Relaxed structures: amorphous Ti64Ga31Ge5 oxide

A learned potential made each cell by melting and quenching, and DFT then relaxed it at 0 K.

A cell of the glass, with its volume free (Ga10Ge2O63Ti22), relaxed in r2SCAN+rVV10:
97
Lattice="10.6378 0 0 0 10.6378 0 0 0 10.6378" pbc="T T T"
O 6.728 4.44 0.058
O 9.261 6.051 0.06
O 4.541 9.405 0.137
O 9 0.872 0.25
Ga 10.268 4.401 0.172
O 3.93 1.548 0.415
O 3.905 4.188 0.708
O 0.148 8.362 0.903
O 6.76 7.157 1.038
Ga 5.987 8.86 1.079
Ti 7.399 1.26 1.156
O 2.044 10.398 1.244
Ga 0.858 1.225 1.627
O 6.981 10.291 1.589
O 5.82 2.516 1.825
O 10.059 3.801 1.861
O 2.619 7.817 2.133
Ti 3.957 1.748 2.249
Ti 1.209 8.927 2.216
O 2.066 5.159 2.619
O 10.468 0.136 2.733
O 8.268 2.017 2.656
O 2.055 2.182 2.67
O 4.99 5.553 2.778
O 5.303 8.213 2.756
O 4.483 0.27 2.945
O 7.404 4.883 2.937
Ti 3.355 6.346 3.104
Ti 6.494 6.755 3.205
Ga 5.861 3.81 3.263
Ti 8.993 3.843 3.254
O 8.166 7.493 3.261
O 4.114 3.113 3.569
Ti 2.371 3.758 3.716
Ga 4.092 9.323 3.736
O 0.431 8.032 3.83
Ti 9.172 0.846 3.868
O 2.219 9.77 4.086
O 9.797 5.223 4.181
Ti 9.563 6.985 4.23
O 7.733 10.554 4.302
O 9.873 2.557 4.438
O 3.362 7.627 4.604
O 3.284 5.173 4.744
O 6.725 3.053 4.771
O 6.01 6.776 5.009
O 1.449 3.634 5.345
Ti 1.682 8.505 5.257
O 5.094 9.39 5.325
Ga 6.628 10.283 5.685
O 9.929 0.516 5.751
O 9.103 7.388 5.914
Ti 0.367 2.169 5.963
O 1.132 6.544 6.057
Ti 4.772 7.589 6.066
Ti 2.365 5.151 6.342
Ge 6.084 2.798 6.365
O 4.369 3.03 6.367
O 1.929 1.292 6.631
O 0.495 9.097 6.622
O 2.89 8.859 6.848
O 6.193 1.023 6.937
O 7.822 9.446 6.859
O 3.569 6.422 7.088
Ti 10.29 6.972 7.225
Ti 9.582 10.125 7.261
O 10.218 2.757 7.387
O 7.08 3.571 7.569
O 5.533 8.143 7.591
Ga 3.276 2.456 7.724
O 9.638 5.457 7.747
Ti 1.985 10.319 7.713
Ga 8.806 3.859 7.939
O 2.273 4.106 7.903
O 8.653 0.845 8.241
Ti 7.219 8.273 8.29
O 0.301 0.122 8.511
O 9.361 8.272 8.533
O 3.272 0.777 8.627
Ti 2.784 7.554 8.552
Ga 6.886 0.634 8.69
O 1.019 7.072 8.759
O 7.217 6.567 8.936
O 4.341 3.381 9.071
O 2.369 9.239 9.284
O 6.899 9.549 9.473
Ti 9.98 1.541 9.575
O 9.245 3.341 9.687
O 3.522 6.46 9.735
Ti 2.971 4.689 9.855
Ga 10.297 7.543 10.029
O 6.477 1.685 10.114
O 1.304 4.857 10.409
Ti 3.285 10.543 10.434
O 0.81 1.933 10.589
Ti 5.314 3.233 10.606
Ge 7.437 6.002 10.553

A cell of the glass, with its volume free (Ga12GeO66Ti23), relaxed in r2SCAN+rVV10:
102
Lattice="10.4306 0 0 0 10.4306 0 0 0 10.4306" pbc="T T T"
Ga 9.409 2.262 0.022
O 5.012 3.724 0.007
O 6.542 0.578 0.431
O 0.198 5.703 0.405
Ga 3.095 8.277 0.504
Ga 5.958 7.179 0.562
O 7.644 3.002 0.657
Ti 1.869 1.412 0.762
O 0.524 3.118 0.951
O 6.806 5.491 1.126
O 4.955 8.887 1.125
O 2.889 10.268 1.216
Ga 3.295 4.403 1.53
O 9.195 7.66 1.518
O 8.952 1.251 1.576
Ti 9.361 9.824 1.775
O 3.13 2.565 1.854
O 0.767 0.553 1.994
Ti 7.137 1.406 2.016
O 2.397 7.922 2.213
O 6.662 7.573 2.346
Ti 0.357 4.274 2.43
O 4.383 5.589 2.476
O 7.678 9.856 2.477
O 9.21 5.064 2.629
O 1.934 5.214 2.569
O 5.41 0.604 2.676
Ga 6.049 4.821 2.729
Ti 8.322 6.648 2.892
Ti 5.816 9.126 2.876
Ti 1.876 9.737 2.867
O 6.208 2.98 3.071
O 0.124 9.003 3.058
Ti 4.114 1.911 3.357
Ti 2.998 6.694 3.524
O 2.878 0.686 3.823
O 4.365 8.334 3.765
O 0.46 3.185 3.897
O 7 5.684 4.026
O 7.706 1.15 4.218
O 3.694 3.5 4.15
O 9.067 7.311 4.344
O 1.393 6.699 4.504
O 1.791 9.218 4.774
Ti 0.077 8.334 4.896
Ti 6.738 2.457 4.998
O 6.48 9.105 4.956
O 4.984 1.729 5.236
O 3.678 6.618 5.335
O 9.485 9.749 5.516
Ga 4.788 8.256 5.642
Ga 2.509 0.216 5.721
Ti 0.713 3.378 5.663
O 5.664 4.145 5.747
Ti 7.782 10.178 5.652
O 8.103 3.466 5.825
Ga 7.223 5.132 5.753
Ti 3.956 3.481 5.982
O 2.299 4.463 6.01
O 2.18 2.007 6.099
O 10.305 4.944 6.051
Ti 1.974 6.265 6.276
O 4.115 9.872 6.364
O 7.07 1.286 6.643
O 0.498 7.617 6.661
O 10.152 2.184 6.844
O 7.99 6.356 6.808
Ga 5.2 0.804 7.067
O 5.511 7.452 7.23
Ga 9.808 6.225 7.327
O 1.564 10.233 7.401
O 4.367 2.381 7.575
O 7.681 9.279 7.59
Ti 8.445 2.689 7.671
O 2.957 7.282 7.674
O 4.071 4.828 7.903
Ga 1.095 1.505 7.95
O 0.991 5.67 8.212
Ti 7.248 7.529 8.167
O 7.129 3.697 8.352
Ge 4.481 6.465 8.435
Ga 2.074 8.778 8.354
O 1.881 3.107 8.512
O 5.695 0.189 8.734
O 8.476 1.297 8.949
O 9.051 7.027 8.906
O 9.647 3.594 9.046
Ti 3.676 3.319 9.067
O 6.233 6.06 9.121
O 3.596 9.293 9.355
Ti 7.572 10.145 9.413
Ti 0.869 4.481 9.525
O 0.682 1.157 9.79
O 6.902 8.354 9.83
O 3.524 1.55 9.949
O 1.32 8.203 9.997
Ti 6.685 4.217 10.086
O 4.159 6.832 10.21
Ti 4.636 0.084 10.283
O 2.636 4.53 10.269
Ti 10.103 7.356 10.396
O 9.147 9.584 10.373

A cell of the glass, with its volume free (Ga10Ge2O63Ti22), relaxed in r2SCAN+rVV10:
97
Lattice="10.3055 0 0 0 10.3055 0 0 0 10.3055" pbc="T T T"
Ga 1.938 8.227 0.13
O 1.501 2.265 0.186
O 5.462 5.6 0.289
Ti 1.136 4.161 0.5
Ti 9.348 6.643 0.528
O 7.431 7.787 0.62
O 8.437 0.132 0.727
O 1.145 9.937 0.954
Ti 8.507 3.556 1.077
O 2.948 4.502 1.21
Ti 2.359 0.943 1.35
O 0.581 5.843 1.322
O 8.146 5.338 1.409
Ti 6.735 9.666 1.581
Ga 6.019 6.704 1.673
O 5.238 8.449 1.704
O 10.173 3.235 1.768
O 2.285 7.819 1.901
Ga 9.76 9.769 1.855
O 9.763 7.854 2.016
O 5.951 0.855 2.058
O 3.507 10.299 2.637
O 7.699 3.198 2.72
O 2.167 2.18 2.753
O 4.47 6.259 2.802
O 4.649 3.182 2.94
Ti 1.106 6.871 3.029
Ti 3.83 8.456 3.032
O 7.937 9.318 2.96
O 10.073 0.764 3.142
Ti 3.584 4.763 3.133
O 7.118 6.689 3.236
Ti 4.838 1.504 3.391
Ga 7.932 5.002 3.394
Ti 0.537 2.281 3.529
O 1.834 5.166 3.471
Ti 8.569 7.807 3.892
O 9.449 5.918 4.043
O 2.576 7.548 4.251
O 5.04 8.812 4.338
O 9.601 3.434 4.438
O 0.225 8.033 4.363
O 6.334 1.547 4.628
Ga 7.95 2.432 4.557
O 7.25 4.239 5.039
O 4.179 4.705 5.14
O 4.025 1.39 5.158
O 1.088 2.067 5.412
O 7.904 8.285 5.448
O 2.07 9.971 5.472
Ti 10.142 4.921 5.601
Ti 1.627 8.306 5.699
O 8.709 1.232 5.891
O 6.079 6.562 5.89
O 1.533 5.268 6.009
Ti 5.487 8.282 6.011
Ti 5.97 4.85 6.165
Ti 2.524 1.221 6.257
Ti 5.516 1.287 6.405
Ga 8.31 9.792 6.446
Ge 3.081 4.659 6.529
O 3.729 8.158 6.484
O 6.335 9.916 6.509
O 10.135 9.134 6.724
O 9.487 6.215 6.836
O 5.485 3.106 6.852
Ga 10.152 1.926 6.967
O 9.668 3.735 7.042
O 2.883 3.046 7.089
O 1.502 7.467 7.453
O 4.066 0.791 7.624
O 4.029 5.541 7.732
O 1.489 1.275 7.912
O 7.009 4.673 7.927
Ti 10.036 7.765 7.896
O 6.589 1.453 8.142
Ga 8.828 4.993 8.205
Ga 3.515 7.405 8.169
O 5.601 7.834 8.241
O 8.227 9.24 8.373
O 9.342 1.357 8.559
Ti 6.163 3.174 8.686
Ti 2.642 2.351 8.964
O 8.44 6.768 9
O 2.021 4.182 9.175
Ge 7.042 8.116 9.181
O 3.131 8.981 9.214
Ga 4.508 10.167 9.209
O 4.48 3.313 9.33
Ti 7.946 0.815 9.362
O 2.9 6.632 9.805
O 0.239 7.795 9.761
O 9.644 4.594 9.865
O 6.217 9.831 9.879
Ti 3.853 5.084 9.984
O 7.459 2.685 10.085
O 3.611 1.107 10.287

A cell of the glass, with its volume free (Ga12Ge2O66Ti22), relaxed in r2SCAN+rVV10:
102
Lattice="10.5278 0 0 0 10.5278 0 0 0 10.5278" pbc="T T T"
Ti 6.876 1.541 0.031
O 7.986 2.912 0.049
Ti 7.884 7.097 0.084
O 5.159 0.5 0.531
O 0.302 4.104 0.475
O 5.462 2.957 0.588
Ti 0.396 6.073 0.565
Ga 4.122 9.518 0.624
O 10.14 1.125 0.759
O 2.549 1.664 1.017
Ga 9.511 2.87 1.023
O 7.272 5.857 1.096
Ga 1.944 3.467 1.198
O 8.296 8.718 1.171
O 2.149 5.915 1.263
Ga 5.886 4.699 1.39
O 0.152 9.543 1.533
Ga 4.315 1.85 1.608
O 9.786 6.618 1.843
Ti 1.144 0.713 1.882
O 7.482 0.925 1.889
O 5.685 8.816 1.915
O 2.752 9.762 1.935
O 3.467 3.802 2.239
O 4.97 6.002 2.476
O 0.785 2.534 2.551
Ti 9.898 8.296 2.639
Ga 7.249 9.715 2.589
O 8.755 3.153 2.69
O 6.385 3.785 2.962
O 5.21 1.515 3.155
Ti 3.285 5.345 3.237
Ti 5.104 7.747 3.25
Ti 7.226 2.069 3.377
O 3.228 7.299 3.464
O 1.048 0.172 3.644
O 0.803 7.929 3.578
Ti 2.349 8.941 3.576
O 8.775 9.26 3.793
Ga 10.091 2.891 3.98
O 1.673 4.9 3.997
O 4.336 9.36 4.215
O 6.818 0.134 4.314
O 6.568 7.595 4.256
O 8.783 1.6 4.548
Ti 4.928 0.507 4.728
O 3.221 1.295 4.722
Ga 6.022 4.358 4.654
O 4.319 4.983 4.916
O 9.839 4.544 5.013
O 6.383 2.632 5.25
Ti 1.649 0.868 5.322
O 0.891 2.629 5.377
O 7.333 5.384 5.442
O 1.98 9.292 5.398
Ti 8.605 10.469 5.409
Ti 1.162 4.588 5.678
O 2.382 6.383 6.039
Ti 7.062 7.264 5.998
O 10.225 0.237 6.256
O 7.723 8.947 6.434
Ge 8.819 4.89 6.456
O 5.013 0.788 6.607
Ge 2.281 8.031 6.57
Ga 3.931 5.296 6.782
O 5.527 7 6.853
O 7.747 0.771 7.047
Ti 6.764 2.321 7.081
O 2.363 4.063 7.092
O 8.658 6.606 7.06
O 2.157 0.651 7.183
O 8.123 3.521 7.281
O 0.009 5.123 7.32
O 3.572 8.77 7.471
O 5.125 4.003 7.561
O 0.925 8.123 7.711
Ga 0.402 0.999 7.825
Ti 3.889 0.292 8.019
Ga 7.469 9.719 8.202
O 3.674 6.298 8.37
Ti 10.019 6.976 8.455
O 0.285 2.638 8.555
Ti 1.273 4.109 8.607
Ti 5.002 7.785 8.582
O 5.605 9.589 8.57
O 6.198 2.099 8.847
O 3.712 1.868 8.859
O 8.809 8.485 8.996
Ti 4.703 3.335 9.229
O 0.236 10.316 9.173
O 1.243 5.931 9.304
Ga 1.559 8.986 9.302
O 6.522 7.255 9.41
O 2.987 10.007 9.664
O 7.979 0.184 9.794
O 9.257 6.005 9.81
O 2.746 3.976 9.875
Ti 3.307 5.983 10.177
O 0.344 7.94 10.245
O 4.884 5.118 10.305
O 3.988 7.755 10.375
Ti 9.534 9.861 10.506

A cell of the glass, with its volume free (Ga10Ge2O65Ti23), relaxed in r2SCAN+rVV10:
100
Lattice="10.5096 0 0 0 10.5096 0 0 0 10.5096" pbc="T T T"
Ti 2.933 0.247 0.022
O 4.747 4.617 0.4
Ga 10.156 0.254 0.486
O 7.567 4.151 0.692
O 4.468 10.13 0.934
O 9.821 9.033 1.113
O 6.718 7.925 1.15
O 5.147 2.389 1.283
Ti 3.554 3.489 1.266
O 1.754 9.933 1.263
Ga 4.75 8.308 1.376
O 2.404 5.247 1.605
O 2.854 1.652 1.65
Ti 8.496 7.648 1.743
Ti 1.212 8.234 1.76
O 0.106 1.286 1.997
O 2.969 7.596 2.098
Ti 4.847 0.974 2.318
Ti 7.956 4.183 2.449
O 10.498 6.995 2.396
O 8.036 2.262 2.618
O 8.312 6.012 2.644
O 6.504 0.297 2.785
Ti 1.752 0.555 2.91
O 9.828 3.986 2.996
O 3.7 4.009 3.087
O 5.095 8.521 3.19
Ti 9.712 1.994 3.431
Ti 3.016 6.012 3.354
O 8.221 8.517 3.43
O 0.913 9.404 3.441
O 3.445 0.098 3.545
Ti 10.269 5.683 3.739
O 6.805 4.127 3.95
Ga 6.626 9.28 3.936
O 5.219 2.07 3.967
O 9.033 0.435 4.111
O 1.496 5.39 4.112
Ti 7.052 1.609 4.234
O 4.76 5.872 4.238
Ga 9.743 9.227 4.33
O 0.984 1.611 4.364
Ti 4.909 3.884 4.468
Ga 3.837 9.058 4.556
O 2.752 7.544 4.697
O 10.293 7.463 5.037
O 8.532 2.59 5.099
O 6.689 0.155 5.319
O 9.352 5.192 5.329
O 5.602 8.531 5.536
O 3.655 4.081 5.794
Ga 5.455 6.696 5.76
Ti 7.897 4.136 5.862
Ga 1.451 8.214 5.894
O 0.182 9.717 6.045
O 2.782 9.836 6.038
Ga 0.843 0.972 6.079
O 7.132 6.036 6.071
O 6.15 3.239 6.192
Ga 8.807 6.929 6.204
O 8.25 8.772 6.255
O 4.236 6.468 7.123
Ti 6.305 9.672 7.068
O 5.075 0.916 7.261
O 9.84 1.192 7.262
O 2.065 1.486 7.312
Ti 3.179 4.835 7.372
Ti 9.19 9.916 7.385
O 8.549 3.824 7.56
O 1.443 4.208 7.616
O 1.836 7.583 7.575
Ti 3.406 0.072 7.705
Ge 5.455 2.577 7.664
O 4.625 9.083 7.721
O 7.614 0.408 7.802
O 9.678 6.476 7.792
Ga 10.172 4.64 8.142
O 4.259 3.674 8.286
O 6.92 8.42 8.379
Ti 3.425 7.657 8.498
Ti 8.637 1.983 8.614
O 9.939 9.07 8.766
Ti 1.55 2.401 8.972
O 6.608 2.738 9.036
O 10.269 2.911 9.067
O 6.526 5.64 9.107
O 2.999 5.897 9.13
O 2.773 9.483 9.147
O 3.476 1.404 9.259
Ti 10.139 7.355 9.449
O 0.07 5.404 9.832
Ti 6.64 7.336 9.759
O 1.081 0.921 9.942
O 8.779 1.064 10.091
Ge 6.229 4.211 10.088
O 4.748 7.666 10.092
O 2.212 3.562 10.297
O 8.578 7.102 10.346
Ti 1.799 5.477 10.422
O 1.254 7.44 10.497

A cell of the glass, with its volume free (Ga12GeO66Ti23), relaxed in r2SCAN+rVV10:
102
Lattice="10.5749 0 0 0 10.5749 0 0 0 10.5749" pbc="T T T"
Ti 7.988 8.237 0.034
O 9.843 4.801 0.119
O 1.583 10.126 0.193
O 4.26 4.118 0.348
O 2.097 5.588 0.448
Ga 5.485 1.555 0.569
O 6.315 8.553 0.623
O 8.994 9.677 0.698
Ti 8.142 5.604 1.038
O 7.115 1.021 1.146
O 0.729 7.593 1.137
Ga 0.17 9.335 1.058
O 9.898 1.614 1.189
O 3.475 8.273 1.177
Ga 3.189 10.12 1.241
Ge 5.093 7.38 1.297
O 8.728 7.159 1.485
O 6.346 6.089 1.841
Ti 2.207 6.89 1.933
O 4.939 2.457 2.035
Ti 8.485 0.58 2.058
Ga 4.422 4.285 2.218
O 2.381 1.053 2.28
O 3.973 6.134 2.286
O 8.269 4.322 2.354
Ga 0.631 1.632 2.591
O 0.302 3.571 2.61
O 4.517 10.529 2.633
O 0.087 10.305 2.73
Ti 3.807 1.672 3.328
O 3.02 3.524 3.304
O 1.584 5.902 3.331
O 5.275 8.113 3.303
O 7.618 9.801 3.323
O 8.558 1.836 3.452
O 2.268 8.373 3.489
Ti 9.163 3.537 3.66
O 5.657 4.327 3.738
Ga 5.906 6.235 3.718
Ti 5.808 10.018 3.917
Ti 1.412 4.294 3.99
Ga 0.763 9.259 4.139
O 9.911 8.163 4.185
O 5.672 1.371 4.393
O 0.449 2.115 4.476
O 7.576 6.66 4.536
Ti 8.237 8.437 4.6
Ti 3.621 8.036 4.712
O 10.24 4.735 4.886
O 3.071 1.645 5.04
Ti 6.144 3.055 5.063
O 7.814 3.946 5.093
O 4.522 6.401 5.062
O 4.093 9.751 5.191
O 6.459 9.1 5.426
O 1.206 10.281 5.592
O 1.985 4.726 5.904
Ti 0.228 1.352 6.09
O 4.782 3.741 6.143
Ga 7.824 5.612 6.067
Ti 3.027 0.375 6.235
Ga 3.713 5.244 6.28
O 2.717 7.805 6.294
O 8.639 8.734 6.407
O 9.082 1.235 6.465
Ti 0.182 5.171 6.677
O 6.792 2.628 6.924
O 10.528 6.923 6.913
O 0.08 3.089 7.033
O 6.774 6.723 7.144
O 4.358 1.203 7.322
O 8.909 4.812 7.306
Ti 6.831 8.905 7.272
O 1.737 1.332 7.415
Ti 8.638 2.822 7.423
O 6.535 10.551 7.848
O 4.027 6.101 7.915
Ti 9.773 8.351 7.948
Ti 5.197 2.916 7.956
Ti 3.204 7.923 8.062
Ga 1.602 3.105 8.239
O 3.014 9.877 8.25
O 5.143 8.553 8.254
O 0.086 9.826 8.291
O 3.381 3.616 8.455
O 1.025 4.943 8.578
O 5.912 4.495 8.69
Ti 4.882 10.55 8.66
Ti 5.996 6.238 8.771
O 8.007 8.654 8.767
Ga 1.421 0.278 9.06
O 8.763 2.582 9.136
O 1.93 7.343 9.091
O 5.664 1.863 9.353
O 9.864 7.397 9.587
O 1.028 2.149 9.726
Ti 3.464 5.124 9.768
Ti 0.541 6.14 9.985
O 7.396 6.339 10.007
O 4.685 6.601 10.196
O 4.341 0.196 10.506
Ga 10.029 2.914 10.454
